Relaxed point defects in Hg3SeS2 (Cc)

Each is one defect in a periodic cell, named by the atoms that it adds and removes. Nearby atoms may have rearranged, and its site needn't be the most stable one. Unless it was free, the lattice is the bulk crystal's, which may come from another functional.

One interstitial Zn atom (Hg24S16Se8Zn, charge +2), relaxed in r2SCAN+rVV10:
49
Lattice="-6.1089 -6.3432 6.8853 -6.1089 6.3432 6.8853 -8.5297 -6.3432 -6.9116" pbc="T T T"
Hg -9.768 -7.383 -3.44
Hg -9.686 -3.241 -3.412
S -10.884 -5.291 -2.596
S -7.283 -3.064 -2.508
Hg -10.922 -9.372 -0.162
Hg -11.024 -5.312 -0.068
Hg -10.942 -1.213 -0.073
Hg -7.283 -3.168 0.043
Hg -14.49 -3.061 0.034
Hg -14.522 -7.516 0.098
Hg -3.492 -1.114 0.054
S -4.843 -3.128 0.828
S -12.099 -7.406 0.859
S -12.1 -3.216 0.869
S -1.093 -1.048 0.905
S -8.511 -0.899 0.927
Se -8.55 -5.246 0.974
Zn -9.669 1.069 1.784
Hg -12.193 -7.414 3.398
Hg -15.73 -5.184 3.375
Hg -12.007 -3.256 3.412
Hg -4.779 -3.211 3.393
Hg -4.787 1.142 3.503
Hg -8.344 -5.225 3.659
Hg -8.427 -1.134 3.653
Hg -12.408 1.106 3.674
Hg -8.33 3.176 3.713
S -9.737 1.056 4.14
Se -16.975 -7.362 4.221
S -13.324 -5.284 4.19
S -16.999 -3.174 4.222
Se -9.698 -7.392 4.296
S -5.916 -5.288 4.319
S -9.66 -3.182 4.348
Se -13.375 -1.199 4.359
Se -5.938 -1.066 4.352
S -5.936 3.205 4.366
Hg -13.233 -5.269 6.683
Hg -6.208 -5.293 6.828
Hg -9.597 -3.123 6.912
Hg -13.421 -1.025 6.996
Hg -9.841 1.036 7.246
Se -7.259 1.074 7.634
S -10.962 -1.133 7.72
Se -18.176 -5.264 7.816
Se -10.855 -5.278 7.759
S -14.626 -3.339 7.809
S -7.211 -3.212 7.809
Hg -10.958 -1.072 10.289
